Relaxed surfaces of CsLiAl2Zn10 (I4/m)

Miller indices refer to the conventional cell with roughly a = 8.7 Å, c = 12.3 Å. A slab's termination, or an adsorbate's site, needn't be the most stable one. Unless it was free, the lattice is the bulk crystal's, which may come from another functional.

A (132) slab (20 Al, 10 Cs, 10 Li and 100 Zn atoms), relaxed in r2SCAN+rVV10 with the first 46 atoms held:
140
Lattice="8.6805 0 0 0.0747 21.278 0 0 0 28.8137" pbc="T T F"
Zn 7.644 7.471 12.208
Zn 5.565 18.103 12.195
Zn 3.756 1.427 12.363
Zn 4.799 3.89 12.362
Zn 0.715 12.051 12.382
Zn 8.371 14.569 12.365
Zn 8.138 17.279 12.49
Al 5.039 6.614 12.553
Zn 7.076 4.961 13.095
Zn 6.125 15.611 13.055
Zn 3.28 12.029 13.209
Al 1.233 1.465 13.264
Zn 5.55 9.187 13.424
Al 7.597 19.752 13.368
Zn 1.754 16.256 13.537
Zn 2.705 5.606 13.578
Zn 0.692 3.938 14.143
Al 3.791 14.603 14.079
Zn 0.459 6.648 14.267
Zn 8.115 9.165 14.25
Zn 4.031 17.327 14.271
Zn 5.074 19.79 14.269
Zn 3.265 3.114 14.438
Zn 1.186 13.745 14.425
Cs 6.545 1.75 14.578
Li 6.576 7.06 14.571
Cs 6.607 12.369 14.564
Li 6.613 17.698 14.571
Zn 3.285 0.374 14.717
Zn 1.206 11.005 14.704
Zn 5.036 4.954 14.892
Zn 4.012 7.471 14.875
Zn 8.152 15.607 14.873
Zn 0.515 18.07 14.871
Zn 3.779 10.181 14.999
Al 0.755 20.794 15.063
Zn 1.766 8.513 15.564
Zn 2.792 19.141 15.605
Zn 7.602 4.932 15.718
Al 5.629 15.645 15.774
Zn 1.191 2.09 15.933
Al 3.238 12.654 15.877
Zn 6.075 9.158 16.047
Zn 7.101 19.786 16.087
Al 8.113 7.505 16.589
Zn 5.088 18.118 16.652
Cs 6.826 5.507 7.917
Cs 6.372 16.272 8.008
Zn 2.984 5.137 8.321
Al 1.513 15.904 8.271
Al 7.42 12.742 8.443
Zn 5.754 2.174 8.717
Li 6.552 10.231 8.698
Li 6.664 20.929 8.792
Al 3.683 7.526 8.88
Zn 2.877 19.785 8.914
Zn 1.599 9.153 8.953
Zn 8.177 1.939 9.184
Zn 0.815 18.193 9.153
Zn 5.028 12.61 9.336
Zn 0.611 20.744 9.349
Zn 3.871 10.14 9.415
Zn 1.184 6.63 9.509
Zn 1.139 3.971 9.625
Zn 3.313 14.639 9.644
Zn 3.319 17.277 9.556
Zn 3.772 3.181 9.847
Zn 0.251 11.1 9.819
Zn 4.096 0.479 9.876
Al 0.609 13.862 9.854
Zn 8.125 8.467 9.956
Zn 5.047 19.161 9.966
Zn 1.77 1.48 10.413
Zn 2.657 12.137 10.4
Al 5.629 8.476 10.642
Zn 7.573 19.073 10.612
Al 3.298 5.632 10.88
Zn 1.152 16.285 10.941
Zn 7.104 12.696 11.088
Zn 6.045 2.053 11.209
Al 8.057 0.408 11.495
Zn 5.093 11.034 11.585
Zn 8.299 3.164 11.664
Zn 4.835 13.755 11.706
Zn 0.628 5.585 11.772
Zn 3.845 16.211 11.785
Zn 7.574 10.19 11.918
Zn 5.585 20.833 11.915
Li 2.23 3.52 12.004
Li 2.215 14.134 11.989
Cs 2.238 8.859 12.124
Cs 2.272 19.466 12.104
Zn 3.796 2.039 16.713
Zn 0.694 12.67 16.727
Zn 4.906 20.808 16.842
Zn 8.277 10.202 16.864
Cs 2.245 5.273 16.976
Zn 5.554 6.677 16.954
Cs 2.266 15.917 17.024
Zn 7.627 17.328 16.972
Li 2.261 10.574 17.096
Li 2.305 21.244 17.088
Zn 5.615 3.939 17.227
Zn 7.64 14.546 17.221
Zn 8.278 0.364 17.401
Zn 3.838 8.517 17.384
Zn 4.907 10.959 17.438
Zn 0.683 19.18 17.368
Zn 8.079 3.076 17.534
Al 5.126 13.662 17.607
Zn 6.082 1.457 18.288
Al 1.199 8.573 18.449
Zn 7.128 12.079 18.361
Zn 3.35 19.247 18.352
Zn 1.81 2.056 18.521
Al 7.513 5.572 18.485
Zn 5.78 16.173 18.526
Zn 2.697 12.686 18.589
Al 3.808 0.489 19.092
Zn 4.106 3.069 19.137
Zn 0.712 11.101 19.068
Zn 5.024 5.637 19.224
Zn 0.405 13.633 19.198
Zn 8.232 16.255 19.225
Zn 1.305 20.747 19.428
Zn 3.271 10.113 19.493
Zn 3.727 17.104 19.624
Zn 1.323 18.16 19.64
Zn 8.331 1.51 19.742
Zn 0.575 3.919 19.758
Zn 3.3 7.542 19.751
Zn 4.868 12.143 19.83
Zn 4.027 14.566 19.821
Al 0.797 6.473 20.066
Zn 2.853 4.973 20.177
Zn 1.736 15.559 20.185
Li 6.53 3.483 20.299
Li 6.697 14.134 20.3
Cs 6.597 19.456 20.516
Cs 6.641 8.982 20.741

A (110) slab (8 Al, 4 Cs, 4 Li and 40 Zn atoms), relaxed in r2SCAN+rVV10 with the first 18 atoms held:
56
Lattice="8.6805 0 0 -0.0373 8.6804 0 0 0 27.7792" pbc="T T F"
Zn 8.04 0.637 12.745
Al 4.964 3.7 12.654
Zn 0.603 4.978 12.721
Zn 3.667 8.056 12.721
Zn 5.475 1.097 13.432
Zn 7.569 3.2 13.432
Al 3.126 5.53 13.434
Zn 1.094 7.554 13.438
Cs 2.148 2.158 14.341
Cs 6.495 6.523 14.341
Zn 7.549 1.126 15.245
Al 5.517 3.15 15.248
Zn 1.074 5.48 15.25
Zn 3.168 7.583 15.25
Zn 0.603 8.043 15.938
Zn 4.976 0.625 15.961
Zn 8.04 3.702 15.961
Al 3.679 4.98 16.028
Cs 2.183 2.251 7.561
Cs 6.402 6.488 7.561
Al 1.199 7.45 8.966
Zn 5.54 1.28 9.2
Zn 7.387 3.135 9.2
Zn 3.097 5.56 9.245
Al 8.087 0.591 9.733
Zn 4.917 3.747 9.783
Zn 0.532 4.951 9.799
Zn 3.695 8.127 9.799
Zn 1.657 0.39 11.223
Zn 3.897 1.674 11.245
Zn 0.406 2.66 11.219
Zn 2.611 3.922 11.23
Zn 6.986 4.776 11.245
Zn 4.733 6.053 11.23
Zn 8.26 7.022 11.223
Zn 5.985 8.263 11.219
Li 2.093 6.56 11.289
Li 6.528 2.144 11.351
Li 2.094 6.558 17.336
Zn 0.371 1.634 17.438
Li 6.548 2.123 17.371
Zn 1.661 3.863 17.42
Zn 4.787 7.003 17.42
Zn 7.011 8.302 17.438
Zn 2.647 0.455 17.505
Zn 3.918 2.636 17.471
Zn 6.024 4.751 17.471
Zn 8.199 6.032 17.505
Zn 4.972 0.544 18.835
Zn 8.121 3.706 18.835
Zn 3.75 4.909 18.876
Al 0.546 8.099 19.044
Zn 5.589 3.079 19.444
Zn 1.277 5.509 19.418
Zn 3.14 7.38 19.418
Al 7.453 1.222 19.678
